Relaxed structures: I-42d CdSiAs2(101) on F-43m InP(110)

2 cells of CdSiAs2(101) on 3 of InP(110), with [010] along [001]; the film is strained by +0.6% and −0.2% in the plane and +0.0% along its normal. The learned potential PET-MAD placed the film on the substrate, for up to three pairs of terminations. DFT then relaxed up to 6 Å on each side of the interface, with the rest of the substrate held and the rest of the film rigid, and the same atoms of each slab alone.

The interface (40 As, 20 Cd, 33 In, 33 P and 20 Si atoms), relaxed in r2SCAN+rVV10:
146
Lattice="0 5.886 0 -12.4861 0 0 0 0 61.44" pbc="T T F"
P -10.407 4.235 6.594
P -6.245 4.235 6.594
P -2.083 4.235 6.594
In -8.327 5.468 7.255
In -4.165 5.468 7.255
In -0.003 5.468 7.255
In -10.403 2.93 8.814
In -6.24 2.93 8.814
In -2.079 2.93 8.814
P -12.484 1.466 8.914
P -8.322 1.466 8.914
P -4.16 1.466 8.914
P -10.404 4.383 10.948
P -6.242 4.383 10.948
P -2.08 4.383 10.948
In -12.484 5.865 11.008
In -8.322 5.865 11.008
In -4.16 5.865 11.008
P -8.324 1.472 13.054
P -4.162 1.472 13.054
P 0 1.472 13.054
In -10.405 2.943 13.054
In -6.243 2.943 13.054
In -2.081 2.943 13.054
In -8.324 0 15.135
In -4.162 0 15.135
In 0 0 15.135
P -10.405 4.415 15.135
P -6.243 4.415 15.135
P -2.081 4.415 15.135
P -8.324 1.472 17.216
P -4.162 1.472 17.216
P 0 1.472 17.216
In -10.405 2.943 17.216
In -6.243 2.943 17.216
In -2.081 2.943 17.216
In -8.324 0 19.297
In -4.162 0 19.297
In 0 0 19.297
P -10.405 4.415 19.297
P -6.243 4.415 19.297
P -2.081 4.415 19.297
P -8.324 1.472 21.378
P -4.162 1.472 21.378
P 0 1.472 21.378
In -10.405 2.943 21.378
In -6.243 2.943 21.378
In -2.081 2.943 21.378
P -6.306 4.426 23.424
P -2.034 4.468 23.36
In -4.194 5.831 23.394
In -12.416 0.026 23.508
In -8.373 0.04 23.515
P -10.397 4.371 23.575
P -4.191 1.517 25.349
In -2.032 2.842 25.292
In -6.307 2.95 25.498
P -12.399 1.448 25.693
P -8.382 1.467 25.675
In -10.386 3.012 25.793
P -2.057 4.378 27.23
In -4.16 5.785 27.3
P -6.306 4.497 27.474
In -0.034 5.725 27.742
In -8.305 0.116 27.872
P -10.335 4.38 28.194
As -4.037 1.583 29.214
Cd -1.837 2.879 29.222
Cd -6.038 3.2 29.599
As -8.228 1.762 30.048
Si -10.115 3.316 30.343
As -1.631 5.115 30.697
As -12.076 2.024 30.903
Si -3.666 0.344 31.086
As -5.659 4.982 31.487
Si -7.652 0.276 31.906
Si -1.262 3.322 32.125
As -9.447 4.648 32.244
As -3.126 1.955 32.691
Cd -11.407 0.416 33.084
Cd -5.3 3.228 33.39
As -7.175 1.488 33.911
As -0.71 4.534 34.032
Cd -2.748 0.294 34.607
Cd -8.991 3.237 34.607
As -11.012 1.765 35.468
As -4.769 4.708 35.468
Si -6.574 0.289 35.906
Si -0.33 3.232 35.906
As -2.237 1.996 36.559
As -8.48 4.939 36.559
Si -10.395 0.287 37.201
Si -4.152 3.23 37.201
As -5.957 1.769 37.64
As -12.2 4.712 37.64
Cd -1.737 0.288 38.508
Cd -7.98 3.231 38.508
As -9.902 1.53 39.151
As -3.659 4.473 39.151
Cd -5.57 0.294 39.799
Cd -11.813 3.237 39.799
As -1.348 1.765 40.66
As -7.591 4.708 40.66
Si -9.396 0.289 41.097
Si -3.152 3.232 41.097
As -5.059 1.996 41.751
As -11.302 4.939 41.751
Si -0.731 0.287 42.392
Si -6.974 3.23 42.392
As -8.779 1.769 42.831
As -2.536 4.712 42.831
Cd -4.559 0.288 43.7
Cd -10.802 3.231 43.7
As -0.238 1.53 44.342
As -6.481 4.473 44.342
Cd -8.392 0.294 44.99
Cd -2.148 3.237 44.99
As -4.17 1.765 45.851
As -10.413 4.708 45.851
Si -12.217 0.289 46.289
Si -5.974 3.232 46.289
As -7.881 1.996 46.942
As -1.638 4.939 46.942
Si -3.553 0.287 47.584
Si -9.796 3.23 47.584
As -11.601 1.769 48.023
As -5.358 4.712 48.023
Cd -7.381 0.288 48.891
Cd -1.138 3.231 48.891
As -3.049 1.535 49.507
As -9.281 4.45 49.545
Cd -11.214 0.267 50.141
Cd -4.836 3.335 50.254
As -6.914 1.826 50.982
As -0.763 4.726 51.009
Si -2.566 0.345 51.474
Si -8.802 3.184 51.503
As -10.73 1.965 52.107
Si -6.41 5.854 52.221
As -4.335 4.901 52.39
Si -0.164 3.26 52.794
As -2.177 2.01 53.154
As -7.945 4.479 53.3
Cd -10.244 5.723 53.6
Cd -0.976 0.17 54.396
As -11.946 4.127 54.862

The strained slab of I-42d CdSiAs2(101) alone (40 As, 20 Cd and 20 Si atoms), relaxed in r2SCAN+rVV10:
80
Lattice="0 5.886 0 -12.4861 0 0 0 0 40.32" pbc="T T F"
As -4.408 1.173 7.027
Cd -2.892 3.111 7.486
Cd -6.109 2.757 8.3
As -8.425 1.537 8.63
As -1.717 4.957 8.752
Si -3.735 0.32 9.118
As -12.04 1.961 9.526
Si -9.951 2.895 9.746
As -5.647 4.898 9.774
Si -7.55 0.24 10.414
Si -1.334 3.288 10.429
As -3.134 1.786 10.902
As -9.45 4.787 10.92
Cd -11.54 0.394 11.65
Cd -5.161 3.22 11.756
As -7.087 1.507 12.36
As -0.833 4.478 12.395
Cd -2.748 0.29 13.021
Cd -8.992 3.233 13.021
As -11.013 1.76 13.883
As -4.769 4.703 13.883
Si -6.574 0.285 14.32
Si -0.331 3.228 14.32
As -2.238 1.992 14.973
As -8.481 4.935 14.973
Si -10.396 0.282 15.615
Si -4.153 3.225 15.615
As -5.958 1.764 16.054
As -12.201 4.707 16.054
Cd -1.738 0.284 16.922
Cd -7.981 3.227 16.922
As -9.903 1.525 17.565
As -3.66 4.468 17.565
Cd -5.57 0.29 18.213
Cd -11.813 3.233 18.213
As -1.348 1.76 19.074
As -7.591 4.703 19.074
Si -9.396 0.285 19.511
Si -3.153 3.228 19.511
As -5.06 1.992 20.165
As -11.303 4.935 20.165
Si -0.732 0.282 20.806
Si -6.975 3.225 20.806
As -8.78 1.764 21.246
As -2.537 4.707 21.246
Cd -4.56 0.284 22.114
Cd -10.803 3.227 22.114
As -0.239 1.525 22.756
As -6.482 4.468 22.756
Cd -8.392 0.29 23.404
Cd -2.149 3.233 23.404
As -4.17 1.76 24.266
As -10.414 4.703 24.266
Si -12.218 0.285 24.703
Si -5.975 3.228 24.703
As -7.882 1.992 25.356
As -1.639 4.935 25.356
Si -3.554 0.282 25.998
Si -9.797 3.225 25.998
As -11.602 1.764 26.437
As -5.359 4.707 26.437
Cd -7.382 0.284 27.305
Cd -1.139 3.227 27.305
As -3.05 1.531 27.921
As -9.282 4.446 27.96
Cd -11.215 0.262 28.555
Cd -4.836 3.331 28.668
As -6.915 1.822 29.396
As -0.764 4.721 29.423
Si -2.567 0.34 29.888
Si -8.803 3.179 29.918
As -10.731 1.961 30.521
Si -6.411 5.85 30.636
As -4.336 4.896 30.805
Si -0.165 3.256 31.208
As -2.178 2.006 31.568
As -7.946 4.474 31.714
Cd -10.245 5.718 32.014
Cd -0.976 0.166 32.81
As -11.947 4.122 33.276
